Relaxed structures: I4/mmm TaNi2(001) on Fm-3m TiC(100)

1 cell of TaNi2(001) on 1 of TiC(100), with [100] along [011]; the film is strained by −2.4% and −2.4% in the plane and +1.9% along its normal. The learned potential PET-MAD placed the film on the substrate, for up to three pairs of terminations. DFT then relaxed up to 6 Å on each side of the interface, with the rest of the substrate held and the rest of the film rigid, and the same atoms of each slab alone.

The interface (6 C, 6 Ni, 3 Ta and 6 Ti atoms), relaxed in r2SCAN+rVV10:
21
Lattice="3.0589 0 0 0 3.0589 0 0 0 38.4" pbc="T T F"
C 3.058 0 7.589
Ti 1.528 1.53 7.689
Ti 3.058 0.002 9.778
C 1.528 1.529 9.762
Ti 1.528 1.532 11.923
C 3.059 3.058 11.915
Ti 3.058 0.001 14.077
C 1.529 1.53 14.084
Ti 1.529 1.53 16.215
C 3.058 0 16.252
Ti 3.058 0 18.335
C 1.529 1.53 18.373
Ni 1.528 1.53 20.241
Ta 3.058 3.058 21.609
Ni 1.528 1.529 22.911
Ni 3.057 3.058 24.199
Ta 1.528 1.528 25.558
Ni 3.054 3.058 26.886
Ni 1.522 1.528 28.165
Ta 3.048 3.052 29.558
Ni 1.518 1.524 30.846

The strained slab of I4/mmm TaNi2(001) alone (6 Ni and 3 Ta atoms), relaxed in r2SCAN+rVV10:
9
Lattice="3.0589 0 0 0 3.0589 0 0 0 24" pbc="T T F"
Ni 1.526 1.527 6.704
Ta 3.055 3.056 8.015
Ni 1.526 1.527 9.366
Ni 3.055 3.056 10.651
Ta 1.526 1.527 12.002
Ni 3.052 3.056 13.33
Ni 1.52 1.526 14.608
Ta 3.046 3.05 16.002
Ni 1.516 1.522 17.29
